Relaxed structures: Zn0.75Mg0.25Se/Ge0.875Sn0.125 on GaAs(110)

Each layer is strained to the substrate's lattice, and an alloy is one quasirandom cell.

A superlattice of the two layers (Ge56Mg8Se32Sn8Zn24), relaxed in r2SCAN:
128
Lattice="7.9917 0 0 0 11.302 0 0 0 32.8336" pbc="T T T"
Zn 4.009 0.018 0.927
Zn 3.997 5.578 0.945
Zn 0.01 11.3 0.945
Se 2.025 9.822 1.039
Se 2.033 4.039 1.119
Se 5.966 4.07 1.077
Zn 0.008 5.438 1.108
Se 5.994 9.9 1.233
Se 3.991 1.24 3.048
Se 3.999 6.922 3.023
Zn 1.997 8.323 3.004
Se 0.014 1.203 3.103
Zn 1.998 2.6 3.118
Zn 6.003 2.579 3.051
Se 0.015 6.899 3.077
Zn 6.014 8.299 3.101
Se 1.951 9.691 5.031
Se 5.996 3.919 5.099
Se 2.004 3.956 5.145
Mg 4.016 5.466 5.112
Mg 4.01 11.137 5.139
Zn 7.98 11.131 5.133
Mg 7.98 5.453 5.157
Se 6.048 9.641 5.16
Se 0 1.207 7.179
Se 3.996 1.261 7.238
Zn 1.983 2.64 7.206
Zn 6.009 2.639 7.191
Se 4.053 6.868 7.223
Mg 1.998 8.33 7.167
Zn 6.013 8.313 7.216
Se 7.952 6.859 7.251
Se 6.003 4.046 9.203
Se 1.994 4.068 9.199
Zn 4.013 5.472 9.223
Zn 7.981 5.467 9.235
Se 5.994 9.739 9.201
Se 2.001 9.792 9.221
Zn 4.013 11.164 9.226
Zn 7.977 11.157 9.22
Se 7.985 1.224 11.247
Se 4.002 1.272 11.198
Zn 1.986 2.637 11.182
Zn 6.008 2.641 11.198
Se 0.001 6.915 11.199
Se 3.998 6.929 11.199
Zn 1.989 8.334 11.159
Zn 6.007 8.335 11.197
Se 2 3.947 13.232
Se 1.954 9.723 13.163
Se 5.987 3.913 13.269
Mg 7.973 5.434 13.267
Mg 4.011 5.453 13.28
Se 6.035 9.67 13.252
Zn 7.973 11.143 13.287
Mg 4.007 11.181 13.316
Se 0.005 1.283 15.346
Mg 1.982 8.404 15.307
Se 3.981 1.348 15.437
Zn 1.969 2.817 15.416
Se 4.063 6.941 15.383
Se 7.918 6.919 15.359
Zn 6.008 8.482 15.413
Zn 6.014 2.777 15.463
Ge 1.981 4.333 17.277
Ge 6.001 4.275 17.341
Ge 5.993 9.949 17.291
Ge 1.989 9.977 17.324
Ge 4.007 0.021 17.539
Ge 7.971 0.038 17.528
Ge 4.016 5.669 17.53
Ge 7.96 5.697 17.515
Ge 2.002 2.939 19.27
Ge 4.021 1.617 19.383
Ge 7.954 1.628 19.406
Ge 5.974 3.059 19.448
Ge 4.02 7.255 19.428
Ge 7.951 7.276 19.386
Ge 1.996 8.616 19.35
Ge 5.979 8.727 19.396
Ge 7.92 5.807 21.333
Sn 2.012 4.324 21.438
Ge 5.966 10.201 21.364
Ge 4.037 0.339 21.455
Ge 7.934 0.297 21.47
Ge 5.961 4.408 21.503
Ge 4.042 5.901 21.487
Sn 2.012 10.059 21.502
Sn 0.053 7.143 23.534
Sn 5.925 8.799 23.536
Ge 4.019 1.603 23.574
Ge 7.957 1.591 23.574
Ge 5.992 3.05 23.581
Ge 3.96 7.174 23.583
Ge 1.988 2.958 23.65
Ge 2.085 8.668 23.673
Ge 4.001 0.219 25.62
Ge 7.988 0.203 25.616
Ge 5.975 4.385 25.638
Ge 4.003 5.806 25.617
Ge 2.012 10.088 25.645
Ge 2.008 4.38 25.651
Ge 7.978 5.736 25.69
Ge 5.984 10.156 25.713
Ge 4.003 1.608 27.613
Ge 7.979 1.619 27.621
Ge 2.011 2.947 27.602
Ge 4.024 7.241 27.622
Ge 7.958 7.245 27.609
Ge 1.998 8.598 27.59
Ge 5.972 3.02 27.661
Ge 5.988 8.703 27.659
Ge 7.904 5.874 29.612
Ge 5.981 10.19 29.631
Ge 4.05 0.323 29.664
Ge 7.932 0.31 29.686
Sn 2.005 4.403 29.73
Ge 5.974 4.427 29.7
Ge 4.068 5.936 29.706
Sn 2.005 10.069 29.732
Ge 5.998 2.909 31.685
Sn 5.95 8.668 31.741
Ge 4.042 1.454 31.834
Ge 1.999 2.791 31.787
Ge 2.076 8.491 31.788
Ge 7.951 1.453 31.858
Sn 0.041 6.966 31.943
Ge 3.983 7.043 31.884
